Relaxed surfaces of S3Al2 (P321)

Miller indices refer to the conventional cell with roughly a = 9.4 Å, c = 18.3 Å. A slab's termination, or an adsorbate's site, needn't be the most stable one. Unless it was free, the lattice is the bulk crystal's, which may come from another functional.

A (0001) slab (28 Al and 42 S atoms), relaxed in r2SCAN+rVV10:
70
Lattice="9.423 0 0 -4.7115 8.1605 0 0 0 29.0716" pbc="T T F"
S 7.401 0.389 6.964
S 1.348 1.557 6.964
S 4.711 2.72 6.964
S -1.345 3.887 6.967
S 2.018 5.052 6.967
S 5.386 6.215 6.964
S -0.673 7.382 6.967
Al 5.382 0.778 8.062
Al -0.673 1.943 8.058
Al 2.694 3.111 8.062
Al 6.059 4.272 8.062
Al 0 5.44 8.067
Al 3.366 6.607 8.058
Al -2.693 7.772 8.058
S 0 0 9.576
S 3.369 1.165 9.585
S 6.73 2.335 9.585
S 0.673 3.497 9.588
S 4.036 4.661 9.585
S -2.019 5.829 9.588
S 1.346 6.995 9.588
Al 0 0 11.739
Al 3.371 1.163 11.75
Al 6.73 2.338 11.75
Al 4.033 4.66 11.75
Al 0.675 3.498 11.753
Al -2.019 5.827 11.753
Al 1.344 6.996 11.753
S 7.406 0.396 12.755
S 1.351 1.549 12.755
S 4.711 2.72 12.773
S -1.343 3.887 12.773
S 2.017 5.054 12.773
S 5.377 6.216 12.755
S -0.674 7.381 12.773
S 4.038 0.78 16.299
S 0.666 1.945 16.316
S 6.729 3.107 16.299
S 3.368 4.274 16.299
S 0 5.44 16.299
S -3.36 6.612 16.316
S 2.695 7.765 16.316
Al 0 0 17.332
Al 6.056 1.165 17.319
Al 2.692 2.333 17.319
Al -0.678 3.501 17.322
Al 5.386 4.662 17.319
Al 2.019 5.823 17.322
Al -1.341 6.997 17.322
S 0 0 19.496
S 6.057 1.166 19.483
S 2.692 2.332 19.483
S -0.676 3.5 19.487
S 5.385 4.663 19.483
S 2.018 5.826 19.487
S -1.343 6.996 19.487
Al 2.019 0.389 21.013
Al 8.077 1.554 21.013
Al 4.711 2.72 21.005
Al 1.347 3.889 21.009
Al -2.017 5.05 21.009
Al 4.039 6.218 21.013
Al 0.67 7.383 21.009
S 4.039 0.779 22.105
S 0.674 1.946 22.107
S 6.729 3.108 22.105
S 3.367 4.273 22.105
S 0 5.44 22.107
S -3.363 6.604 22.107
S 2.689 7.771 22.107

A (0001) slab (28 Al and 42 S atoms), relaxed in r2SCAN+rVV10:
70
Lattice="9.423 0 0 -4.7115 8.1605 0 0 0 29.0356" pbc="T T F"
S 4.039 0.778 6.966
S 0.673 1.945 6.966
S 6.73 3.108 6.966
S 3.366 4.274 6.966
S 0 5.44 6.962
S -3.363 6.605 6.966
S 2.69 7.77 6.966
Al 0 0 7.977
Al 6.058 1.165 7.983
Al 2.692 2.332 7.983
Al -0.675 3.499 7.982
Al 5.385 4.664 7.983
Al 2.018 5.827 7.982
Al -1.344 6.995 7.982
S 0 0 10.141
S 6.056 1.166 10.149
S 2.693 2.333 10.149
S -0.676 3.501 10.147
S 5.385 4.662 10.149
S 2.017 5.825 10.147
S -1.341 6.995 10.147
Al 2.021 0.394 11.664
Al 8.071 1.553 11.664
Al 4.711 2.72 11.677
Al 1.347 3.891 11.675
Al -2.016 5.049 11.675
Al 4.042 6.213 11.664
Al 0.669 7.382 11.675
S 4.036 0.78 12.773
S 0.665 1.945 12.756
S 6.729 3.105 12.773
S 3.369 4.275 12.773
S 0 5.44 12.778
S -3.359 6.612 12.756
S 2.694 7.764 12.756
S 7.406 0.397 16.279
S 1.352 1.548 16.279
S 4.711 2.72 16.258
S -1.343 3.886 16.263
S 2.018 5.055 16.263
S 5.376 6.215 16.279
S -0.675 7.38 16.263
Al 5.38 0.779 17.361
Al -0.669 1.948 17.372
Al 2.696 3.112 17.361
Al 6.058 4.27 17.361
Al 0 5.44 17.358
Al 3.359 6.607 17.372
Al -2.69 7.766 17.372
S 0 0 18.895
S 3.37 1.165 18.889
S 6.729 2.336 18.889
S 0.674 3.499 18.887
S 4.035 4.659 18.889
S -2.018 5.828 18.887
S 1.345 6.995 18.887
Al 0 0 21.058
Al 3.368 1.166 21.054
Al 6.73 2.334 21.054
Al 0.673 3.497 21.053
Al 4.037 4.661 21.054
Al -2.02 5.829 21.053
Al 1.346 6.995 21.053
S 7.402 0.39 22.07
S 1.348 1.555 22.07
S 4.711 2.72 22.073
S -1.345 3.887 22.07
S 2.018 5.052 22.07
S 5.384 6.215 22.07
S -0.673 7.382 22.07
